Relaxed structures from a DFT study of a Ge dangling bond (backed by three Ge) near the interface of Al2O3 on Ge(001)

They can include metastable forms and reference structures, such as a clean host or a free molecule. Learned potentials proposed many of the starting structures, and made any amorphous part.

A reaction's end (Al52Ge96H5O91, net moment 1 μB), relaxed in r2SCAN:
244
Lattice="11.3521 0 0 0 11.3521 0 0.9681 0.4424 29.8057" pbc="T T T"
O 8.539 8.739 0.081
Ge 5.016 10.583 0.413
Ge 2.064 1.947 0.505
Ge 4.375 4.228 0.529
Ge 7.485 1.431 0.669
Ge 10.528 4.985 0.702
Ge 1.079 6.574 0.825
Ge 7.474 7.445 0.836
Ge 9.884 9.714 0.869
Ge 0.243 3.037 1.807
Ge 3.354 0.325 1.894
Ge 5.989 2.946 1.925
Ge 3.068 5.769 1.968
Ge 5.837 8.811 1.963
Ge 0.243 8.499 2.088
Ge 8.768 0.07 2.179
Ge 8.838 5.892 2.177
Ge 1.749 10.15 3.228
Ge 4.469 7.282 3.334
Ge 10.273 1.581 3.361
Ge 1.695 4.32 3.415
Ge 7.324 4.431 3.397
Ge 4.624 1.618 3.498
Ge 7.318 10.025 3.537
Ge 10.186 7.284 3.659
Ge 0.35 0.169 4.772
Ge 8.794 2.989 4.783
Ge 5.915 5.877 4.795
Ge 3.075 8.704 4.764
Ge 5.967 0.154 4.911
Ge 3.119 2.972 4.875
Ge 0.3 5.768 4.874
Ge 8.752 8.69 4.992
Ge 4.524 4.447 6.246
Ge 1.691 7.261 6.239
Ge 4.509 10.071 6.246
Ge 1.72 1.544 6.285
Ge 7.406 1.583 6.276
Ge 10.205 4.378 6.258
Ge 7.333 7.221 6.311
Ge 10.24 10.144 6.26
Ge 3.128 0.122 7.692
Ge 8.827 0.182 7.702
Ge 0.269 2.972 7.675
Ge 5.953 3.011 7.658
Ge 8.794 5.8 7.679
Ge 3.115 5.853 7.671
Ge 0.262 8.667 7.664
Ge 5.924 8.673 7.686
Ge 4.549 1.565 9.097
Ge 10.228 1.585 9.131
Ge 1.691 4.414 9.09
Ge 7.388 4.391 9.094
Ge 10.196 7.239 9.108
Ge 4.522 7.258 9.099
Ge 1.688 10.07 9.08
Ge 7.374 10.091 9.093
Ge 5.994 0.179 10.538
Ge 3.079 2.95 10.507
Ge 8.787 2.981 10.535
Ge 5.974 5.839 10.462
Ge 11.635 5.828 10.537
Ge 3.084 8.657 10.496
Ge 8.771 8.66 10.528
Ge 11.66 11.504 10.498
Ge 4.549 4.405 11.816
Ge 10.236 4.362 11.948
Ge 4.497 10.092 11.868
Ge 10.215 10.126 11.884
Ge 1.674 1.532 12.002
Ge 7.423 1.575 12.014
Ge 7.336 7.225 11.952
Ge 1.686 7.284 11.969
Ge 3.161 5.787 13.249
Ge 5.922 3.055 13.305
Ge 8.812 5.791 13.323
Ge 5.855 8.68 13.299
Ge 11.611 8.778 13.349
Ge 3.129 11.443 13.39
Ge 8.935 11.524 13.416
Ge 11.538 2.874 13.454
Ge 1.791 4.32 14.634
Ge 7.341 10.098 14.602
Ge 4.642 1.502 14.721
Ge 4.462 7.214 14.749
Ge 10.182 7.316 14.68
Ge 7.444 4.327 14.775
Ge 1.632 10.161 14.916
Ge 10.114 1.633 15.154
Ge 11.752 5.887 15.825
Ge 6.438 0.501 15.981
Ge 6.252 6.063 15.981
Ge 8.549 8.585 16.025
Ge 3.099 2.799 16.098
Ge 2.764 8.362 16.151
Ge 7.922 2.478 16.385
Ge 0.558 0.443 16.567
O 7.46 7.242 16.668
O 1.484 7.059 16.823
H 11.025 5.198 16.994
O 1.759 1.915 17.084
O 6.376 3.135 17.379
O 9.099 9.505 17.376
H 5.922 11.531 17.372
O 3.576 9.127 17.461
O 3.581 3.549 17.64
O 5.771 5.848 17.711
O 8.698 2.317 18.07
O 11.708 10.997 18.084
O 6.474 9.154 18.189
Al 5.246 4.223 18.392
Al 6.599 7.347 18.537
Al 1.83 3.142 18.57
Al 0.987 6.746 18.587
Al 4.781 9.172 18.679
O 1.684 5.078 18.804
Al 7.047 2.409 18.992
O 11.4 3.051 18.989
Al 8.351 9.37 18.987
O 5.774 1.272 19.221
O 1.27 8.315 19.188
O 10.746 6.195 19.334
O 8.138 7.572 19.383
Al 11.697 9.77 19.378
Al 9.858 2.209 19.552
O 5.059 7.672 19.565
O 6.606 3.956 19.727
O 4.361 4.765 19.824
O 10.063 9.155 19.83
O 4.452 10.387 19.919
Al 11.19 4.568 20.045
O 7.706 10.65 20.046
O 2.487 2.998 20.22
Al 6.021 11.282 20.213
Al 2.705 4.914 20.329
Al 9.781 7.427 20.325
O 8.098 1.885 20.368
O 10.245 0.688 20.572
O 9.765 3.725 20.706
O 1.354 10.687 20.69
Al 5.62 4.413 21.135
O 2.955 6.567 21.07
Al 3.093 10.464 21.081
O 1.06 4.959 21.284
Al 4.528 7.484 21.254
Al 8.519 11.658 21.374
Al 8.406 3.104 21.637
Al 11.611 0.423 21.652
O 5.649 6.112 21.693
O 11.17 7.377 21.718
O 8.774 6.958 21.814
Al 2.725 2.376 21.867
Al 1.4 6.611 21.92
O 3.449 0.638 22.011
O 3.512 8.977 21.994
O 6.271 11.512 21.987
O 4.562 3.285 22.056
O 6.242 8.494 22.11
O 0.964 1.878 22.317
Al 7.07 6.957 22.286
O 7.252 4.193 22.355
O 8.782 1.658 22.617
O 8.495 10.314 22.682
Al 10.039 7.089 23.05
Al 4.91 0.584 23.054
Al 6.762 9.841 23.121
O 11.268 10.862 23.15
O 2.575 3.231 23.496
O 1.741 6.697 23.581
Al 3.855 9.047 23.748
Al 4.299 3.444 23.808
O 5.112 10.36 23.862
Al 0.895 2.663 24.04
O 7.384 6.424 23.955
Al 9.755 10.228 23.975
Al 7.115 4.556 24.121
O 10.409 5.767 24.207
O 9.998 8.432 24.185
O 4.833 1.811 24.303
Al 8.834 1.827 24.341
O 10.297 2.862 24.445
O 4.443 7.587 24.389
O 5.3 4.761 24.526
Al 1.049 10.879 24.547
O 7.346 2.763 24.642
O 2.589 9.986 24.632
Al 12.151 5.907 24.71
O 7.138 9.093 24.848
O 1.326 1.2 25.037
O 9.024 11.535 25.004
O 0.872 4.218 25.176
Al 9.967 4.388 25.377
Al 4.903 6.325 25.435
Al 7.658 7.439 25.378
O 8.207 4.722 25.647
O 11.226 10.041 25.583
Al 10.73 8.226 25.947
Al 5.19 1.455 26.041
O 12.028 6.94 26.141
O 6.582 11.706 26.201
Al 6.428 9.947 26.288
O 3.737 0.545 26.435
Al 7.317 3.294 26.439
O 9.058 7.607 26.422
Al 3.255 10.108 26.354
O 6.345 6.863 26.478
O 2.763 3.061 26.636
Al 2.137 1.396 26.731
O 3.778 5.845 26.72
Al 8.4 11.643 26.738
O 5.605 2.981 26.823
O 8.548 2.116 26.869
Al 0.962 3.795 26.944
O 2.764 8.469 26.957
O 4.885 9.568 26.975
O 10.485 4.053 27.061
O 1.709 10.94 27.223
Al 2.139 6.791 27.286
O 7.926 9.928 27.335
Al 11.277 10.544 27.432
O 11.941 2.126 27.459
Al 3.52 4.289 27.587
O 9.986 11.703 27.594
O 10.731 8.885 27.657
Al 10.153 2.222 27.755
O 1.805 5.029 27.892
Al 9.006 8.631 27.958
H 7.202 4.282 28.131
H 10.499 5.101 28.322
Al 6.395 6.85 28.278
Al 3.869 8.592 28.435
O 6.257 5.198 28.908
O 7.973 7.478 28.916
H 5.535 10.546 28.864
O 2.633 1.344 28.97
O 2.526 7.323 28.977
Al 2.147 11.024 28.99
O 10.535 5.758 29.067
O 5.216 7.748 29.091
O 11.783 10.789 29.305
O 9.63 2.585 29.416
O 3.99 3.748 29.365
O 3.303 9.902 29.463
O 7.305 0.773 29.653

A reaction's end (Al52Ge96H5O91, net moment 1 μB), relaxed in r2SCAN:
244
Lattice="11.3521 0 0 0 11.3521 0 0.9681 0.4424 29.8057" pbc="T T T"
O 8.53 8.762 0.065
Ge 5.027 10.618 0.408
Ge 2.075 2.006 0.486
Ge 4.409 4.269 0.476
Ge 7.462 1.452 0.722
Ge 10.552 5.037 0.801
Ge 1.104 6.631 0.831
Ge 7.45 7.502 0.864
Ge 9.873 9.732 0.886
Ge 0.226 3.019 1.802
Ge 3.32 0.332 1.851
Ge 5.954 2.973 1.933
Ge 3.073 5.759 1.962
Ge 5.796 8.841 1.978
Ge 0.23 8.527 2.114
Ge 8.762 0.086 2.207
Ge 8.802 5.929 2.221
Ge 1.752 10.164 3.25
Ge 4.449 7.282 3.345
Ge 10.266 1.595 3.39
Ge 1.679 4.32 3.406
Ge 7.303 4.429 3.417
Ge 4.59 1.614 3.482
Ge 7.304 10.031 3.549
Ge 10.186 7.302 3.687
Ge 0.336 0.166 4.784
Ge 8.765 2.982 4.798
Ge 5.893 5.876 4.804
Ge 3.048 8.688 4.776
Ge 5.938 0.159 4.909
Ge 3.098 2.97 4.871
Ge 0.291 5.764 4.883
Ge 8.735 8.699 5.01
Ge 4.502 4.441 6.25
Ge 4.487 10.066 6.247
Ge 1.703 1.546 6.294
Ge 7.377 1.582 6.287
Ge 10.182 4.376 6.262
Ge 7.314 7.221 6.319
Ge 1.678 7.255 6.259
Ge 10.227 10.15 6.277
Ge 3.109 0.118 7.698
Ge 8.797 0.176 7.706
Ge 5.919 3.003 7.663
Ge 11.6 2.97 7.682
Ge 3.091 5.833 7.678
Ge 8.774 5.798 7.686
Ge 5.902 8.672 7.692
Ge 11.59 8.656 7.669
Ge 4.527 1.56 9.109
Ge 10.203 1.578 9.132
Ge 1.671 4.405 9.101
Ge 7.362 4.384 9.094
Ge 4.499 7.247 9.097
Ge 10.176 7.234 9.118
Ge 1.664 10.064 9.081
Ge 7.354 10.086 9.103
Ge 5.97 0.169 10.542
Ge 3.048 2.933 10.512
Ge 8.764 2.975 10.534
Ge 5.95 5.832 10.462
Ge 11.612 5.818 10.541
Ge 3.062 8.649 10.493
Ge 8.746 8.649 10.531
Ge 11.636 11.497 10.501
Ge 4.524 4.394 11.812
Ge 10.214 4.353 11.95
Ge 4.474 10.083 11.868
Ge 10.192 10.116 11.886
Ge 1.649 1.524 12.011
Ge 7.402 1.567 12.013
Ge 7.313 7.217 11.954
Ge 1.665 7.276 11.969
Ge 3.139 5.776 13.247
Ge 5.902 3.049 13.301
Ge 8.785 5.777 13.317
Ge 5.828 8.666 13.293
Ge 11.593 8.77 13.351
Ge 3.104 11.431 13.387
Ge 8.909 11.512 13.417
Ge 11.508 2.863 13.456
Ge 1.766 4.31 14.631
Ge 7.309 10.086 14.599
Ge 4.624 1.491 14.71
Ge 4.445 7.201 14.746
Ge 10.16 7.3 14.67
Ge 7.432 4.309 14.775
Ge 1.623 10.149 14.919
Ge 10.101 1.614 15.155
Ge 11.725 5.873 15.822
Ge 6.412 0.491 15.98
Ge 6.234 6.047 15.971
Ge 8.532 8.573 16.008
Ge 3.084 2.789 16.084
Ge 2.756 8.351 16.148
Ge 7.929 2.448 16.366
Ge 0.552 0.426 16.563
O 7.437 7.234 16.666
O 1.456 7.054 16.819
H 11.007 5.186 16.997
O 1.756 1.899 17.083
O 6.369 3.123 17.383
O 9.093 9.492 17.359
H 5.873 11.497 17.355
O 3.564 9.1 17.474
O 3.568 3.54 17.635
O 5.757 5.838 17.707
O 8.7 2.31 18.064
O 11.71 10.993 18.091
O 6.475 9.155 18.186
Al 5.244 4.21 18.378
Al 6.601 7.338 18.511
Al 1.842 3.131 18.556
Al 0.979 6.748 18.571
Al 4.782 9.165 18.674
O 1.675 5.078 18.806
Al 7.048 2.409 18.98
O 11.412 3.047 18.977
Al 8.336 9.368 18.962
O 1.264 8.305 19.207
O 5.762 1.295 19.256
O 10.74 6.196 19.32
O 8.135 7.569 19.369
Al 11.695 9.767 19.375
Al 9.87 2.211 19.522
O 5.072 7.667 19.564
O 6.628 3.961 19.727
O 4.366 4.75 19.821
O 10.053 9.163 19.816
O 4.458 10.381 19.919
Al 11.205 4.572 20.021
O 7.705 10.651 20.035
O 2.488 3.001 20.22
Al 6.021 11.284 20.211
Al 2.707 4.919 20.317
Al 9.774 7.433 20.291
O 8.107 1.876 20.354
O 10.27 0.687 20.55
O 9.776 3.728 20.681
O 1.361 10.684 20.697
Al 5.627 4.411 21.117
O 2.971 6.569 21.058
Al 3.1 10.46 21.08
Al 4.54 7.485 21.25
O 1.059 4.977 21.28
Al 8.556 11.657 21.331
Al 11.627 0.433 21.646
Al 8.415 3.108 21.602
O 5.654 6.103 21.7
O 11.176 7.41 21.685
O 8.779 6.972 21.799
Al 2.748 2.373 21.855
Al 1.406 6.642 21.881
O 3.457 0.636 22.015
O 3.52 8.978 22.002
O 6.269 11.493 21.994
O 4.594 3.268 22.052
O 6.247 8.49 22.105
O 0.981 1.884 22.325
Al 7.078 6.955 22.274
O 7.274 4.192 22.351
O 8.846 1.659 22.575
O 8.508 10.327 22.662
Al 10.054 7.129 23.01
Al 4.915 0.58 23.062
Al 6.764 9.855 23.09
O 11.28 10.888 23.163
O 2.609 3.227 23.489
O 1.739 6.748 23.546
Al 4.327 3.436 23.796
Al 3.854 9.052 23.758
O 7.405 6.415 23.949
Al 9.763 10.234 23.945
O 5.121 10.359 23.876
Al 0.937 2.676 24.033
Al 7.11 4.563 24.101
O 10.419 5.796 24.158
O 10.01 8.45 24.17
O 4.861 1.811 24.316
Al 8.9 1.814 24.284
O 4.444 7.587 24.392
O 10.313 2.896 24.456
O 5.312 4.751 24.537
O 7.41 2.734 24.585
O 2.601 10.027 24.635
Al 1.056 10.911 24.567
Al 0.82 5.933 24.671
O 7.158 9.097 24.819
O 9.068 11.545 24.999
O 1.334 1.235 25.07
O 0.907 4.242 25.131
Al 9.934 4.453 25.271
Al 4.906 6.331 25.441
Al 7.657 7.449 25.363
O 11.253 10.036 25.603
O 8.185 4.696 25.667
Al 10.731 8.231 25.924
Al 5.217 1.449 26.055
O 12.037 6.967 26.1
O 6.616 11.698 26.177
Al 7.369 3.199 26.335
Al 6.43 9.936 26.254
O 9.066 7.591 26.405
Al 3.255 10.162 26.357
O 3.741 0.596 26.466
O 6.354 6.868 26.466
O 2.738 3.123 26.694
O 3.748 5.894 26.713
Al 8.409 11.61 26.717
Al 2.136 1.445 26.794
O 5.734 2.934 26.83
O 8.616 2.113 26.904
Al 0.977 3.862 26.898
O 4.882 9.591 26.933
O 10.52 4.34 26.965
O 2.739 8.534 26.961
O 1.704 10.991 27.235
Al 2.122 6.867 27.274
O 7.929 9.901 27.306
O 11.844 2.229 27.414
Al 11.314 10.481 27.451
Al 3.435 4.4 27.644
O 9.982 11.608 27.626
H 10.409 4.981 27.73
O 10.745 8.833 27.658
Al 10.145 2.03 27.873
O 1.739 5.115 27.885
Al 9.012 8.623 27.959
Al 6.414 6.825 28.278
Al 3.893 8.629 28.418
O 2.559 1.414 28.932
O 6.303 5.194 28.884
O 8.028 7.429 28.922
H 5.596 10.551 28.854
O 10.557 5.717 29.05
O 2.549 7.356 28.971
O 5.256 7.791 29.042
Al 2.157 11.067 29.012
O 3.98 3.83 29.312
H 9.624 5.785 29.293
O 11.796 10.771 29.306
O 9.623 2.594 29.441
O 3.338 9.953 29.43
O 7.344 0.781 29.644

A reaction's end (Al52Ge96H5O91, net moment 1 μB), relaxed in r2SCAN:
244
Lattice="11.3521 0 0 0 11.3521 0 0.9681 0.4424 29.8057" pbc="T T T"
O 8.524 8.71 0.073
Ge 10.377 5.152 0.271
Ge 5.025 10.544 0.421
Ge 2.043 1.966 0.55
Ge 4.386 4.221 0.484
Ge 7.47 1.409 0.685
Ge 1.061 6.494 0.778
Ge 7.441 7.424 0.82
Ge 9.876 9.674 0.858
Ge 3.348 0.28 1.891
Ge 5.96 2.909 1.918
Ge 3.063 5.717 1.957
Ge 5.838 8.79 1.993
Ge 0.356 2.987 2.068
Ge 8.832 5.792 2.054
Ge 0.238 8.43 2.053
Ge 8.789 0.045 2.177
Ge 1.747 10.083 3.218
Ge 4.465 7.242 3.331
Ge 10.294 1.495 3.433
Ge 7.34 4.371 3.366
Ge 4.625 1.566 3.501
Ge 1.795 4.311 3.529
Ge 7.344 9.995 3.543
Ge 10.179 7.177 3.587
Ge 0.369 0.071 4.812
Ge 8.803 2.943 4.794
Ge 5.936 5.828 4.776
Ge 3.082 8.661 4.772
Ge 5.987 0.115 4.917
Ge 3.192 2.919 4.945
Ge 0.312 5.739 4.89
Ge 8.779 8.609 4.955
Ge 4.518 10.037 6.246
Ge 1.733 1.495 6.295
Ge 7.417 1.544 6.289
Ge 10.215 4.34 6.261
Ge 4.583 4.409 6.282
Ge 1.698 7.23 6.256
Ge 7.343 7.182 6.298
Ge 10.25 10.053 6.272
Ge 8.842 0.127 7.696
Ge 0.28 2.933 7.678
Ge 5.993 2.973 7.694
Ge 3.134 5.815 7.673
Ge 8.804 5.767 7.679
Ge 0.279 8.618 7.696
Ge 5.936 8.637 7.68
Ge 3.145 11.437 7.705
Ge 4.564 1.533 9.108
Ge 10.238 1.542 9.127
Ge 1.704 4.378 9.089
Ge 7.417 4.363 9.114
Ge 4.535 7.228 9.1
Ge 10.205 7.196 9.122
Ge 1.702 10.039 9.093
Ge 7.383 10.055 9.094
Ge 3.092 2.922 10.511
Ge 8.812 2.947 10.543
Ge 5.988 5.813 10.466
Ge 11.649 5.791 10.543
Ge 3.1 8.628 10.502
Ge 8.781 8.63 10.532
Ge 6.009 11.499 10.544
Ge 11.674 11.477 10.504
Ge 4.559 4.383 11.817
Ge 4.509 10.068 11.872
Ge 10.224 10.101 11.884
Ge 1.685 1.51 12.005
Ge 7.435 1.551 12.017
Ge 10.254 4.33 11.957
Ge 7.345 7.202 11.957
Ge 1.695 7.258 11.97
Ge 5.931 3.033 13.305
Ge 3.174 5.769 13.25
Ge 8.826 5.77 13.322
Ge 5.867 8.661 13.303
Ge 11.62 8.755 13.348
Ge 3.14 11.423 13.391
Ge 8.949 11.504 13.416
Ge 11.554 2.853 13.461
Ge 1.802 4.308 14.635
Ge 7.349 10.086 14.602
Ge 4.647 1.486 14.725
Ge 4.466 7.204 14.75
Ge 10.188 7.299 14.681
Ge 7.444 4.322 14.771
Ge 1.633 10.152 14.912
Ge 10.118 1.624 15.149
Ge 11.762 5.875 15.825
Ge 6.447 0.49 15.98
Ge 6.253 6.059 15.981
Ge 8.555 8.575 16.023
Ge 3.106 2.79 16.098
Ge 2.769 8.361 16.147
Ge 7.918 2.478 16.37
Ge 0.561 0.442 16.559
O 7.46 7.239 16.668
O 1.485 7.062 16.819
H 11.038 5.183 16.993
O 1.763 1.912 17.082
O 6.365 3.144 17.368
O 9.097 9.505 17.371
H 5.94 11.524 17.376
O 3.575 9.131 17.458
O 3.575 3.553 17.639
O 5.763 5.855 17.71
O 8.692 2.33 18.053
O 11.702 11.002 18.077
O 6.47 9.162 18.182
Al 5.236 4.231 18.388
Al 6.591 7.355 18.533
Al 1.83 3.151 18.562
Al 0.983 6.764 18.58
Al 4.777 9.186 18.678
O 1.675 5.092 18.797
Al 7.036 2.42 18.975
O 11.399 3.063 18.971
Al 8.339 9.38 18.978
O 5.762 1.286 19.214
O 1.262 8.331 19.186
O 10.739 6.214 19.319
O 8.13 7.583 19.378
Al 11.689 9.785 19.376
Al 9.853 2.226 19.527
O 5.053 7.687 19.566
O 6.596 3.964 19.72
O 4.354 4.782 19.821
O 10.052 9.172 19.825
O 4.447 10.402 19.918
Al 11.186 4.585 20.022
O 7.695 10.663 20.039
O 2.483 3.016 20.214
Al 6.012 11.302 20.214
O 8.091 1.896 20.345
Al 2.696 4.933 20.321
Al 9.772 7.443 20.315
O 10.247 0.705 20.541
O 9.754 3.747 20.672
O 1.35 10.711 20.682
Al 5.612 4.434 21.128
O 2.941 6.587 21.059
Al 3.086 10.486 21.079
Al 8.528 0.321 21.349
O 1.047 4.975 21.271
Al 4.511 7.506 21.254
Al 11.608 0.459 21.633
Al 8.395 3.129 21.602
O 5.635 6.134 21.695
O 11.153 7.393 21.707
O 8.759 6.985 21.805
Al 2.717 2.4 21.863
Al 1.383 6.629 21.905
O 3.439 0.662 22.01
O 3.499 8.999 21.996
O 6.261 11.541 21.986
O 4.562 3.3 22.057
O 6.233 8.525 22.106
O 0.954 1.914 22.308
O 7.248 4.225 22.329
Al 7.057 6.989 22.276
O 8.81 1.683 22.573
O 8.491 10.347 22.676
Al 10.02 7.122 23.041
Al 4.901 0.613 23.055
Al 6.754 9.872 23.117
O 11.262 10.907 23.133
O 2.565 3.266 23.487
O 1.72 6.713 23.564
Al 4.287 3.466 23.807
Al 3.842 9.08 23.753
O 7.377 6.448 23.946
O 5.102 10.389 23.858
Al 0.884 2.712 24.033
Al 9.758 10.266 23.969
Al 7.091 4.598 24.088
O 10.373 5.795 24.202
O 9.989 8.469 24.169
O 4.814 1.834 24.316
Al 8.848 1.845 24.289
O 10.28 2.906 24.435
O 4.416 7.61 24.386
O 5.285 4.783 24.524
Al 1.042 10.936 24.533
O 7.351 2.775 24.56
O 2.581 10.043 24.629
Al 12.122 5.942 24.697
O 7.12 9.115 24.841
O 1.314 1.256 25.035
O 9.008 11.576 24.992
O 0.858 4.258 25.169
Al 9.918 4.426 25.368
Al 4.871 6.35 25.438
Al 7.626 7.462 25.379
O 11.202 10.102 25.549
O 8.142 4.727 25.662
Al 10.703 8.277 25.925
Al 5.171 1.471 26.058
O 12.009 7.005 26.103
O 6.568 11.724 26.195
Al 7.288 3.254 26.316
Al 6.419 9.962 26.291
O 9.042 7.609 26.403
Al 3.229 10.171 26.359
O 3.706 0.604 26.468
O 6.31 6.886 26.472
Al 2.098 1.463 26.741
O 2.73 3.127 26.68
O 3.727 5.896 26.716
Al 8.381 11.668 26.733
O 5.652 2.979 26.821
O 8.507 2.16 26.879
Al 0.898 3.864 26.942
O 2.718 8.545 26.96
O 4.86 9.608 26.957
O 10.431 4.138 27.051
O 1.668 11.01 27.218
Al 2.098 6.874 27.262
O 7.925 9.938 27.322
O 11.89 2.196 27.447
Al 11.242 10.603 27.411
O 9.961 0.412 27.584
Al 3.424 4.381 27.639
O 10.693 8.958 27.611
Al 10.108 2.28 27.756
O 1.727 5.119 27.884
Al 8.998 8.611 27.959
H 10.334 5.694 28.051
Al 6.338 6.837 28.283
Al 3.847 8.639 28.431
O 10.518 6.399 28.711
O 6.201 5.192 28.868
O 7.906 7.5 28.907
H 5.559 10.494 28.873
O 2.535 1.398 29.016
O 2.533 7.354 28.959
Al 2.101 11.066 28.991
O 5.187 7.788 29.082
O 11.744 10.795 29.298
O 9.558 2.615 29.41
O 3.924 3.779 29.379
O 3.28 9.96 29.445
O 7.32 0.723 29.666
H 11.391 4.11 29.757
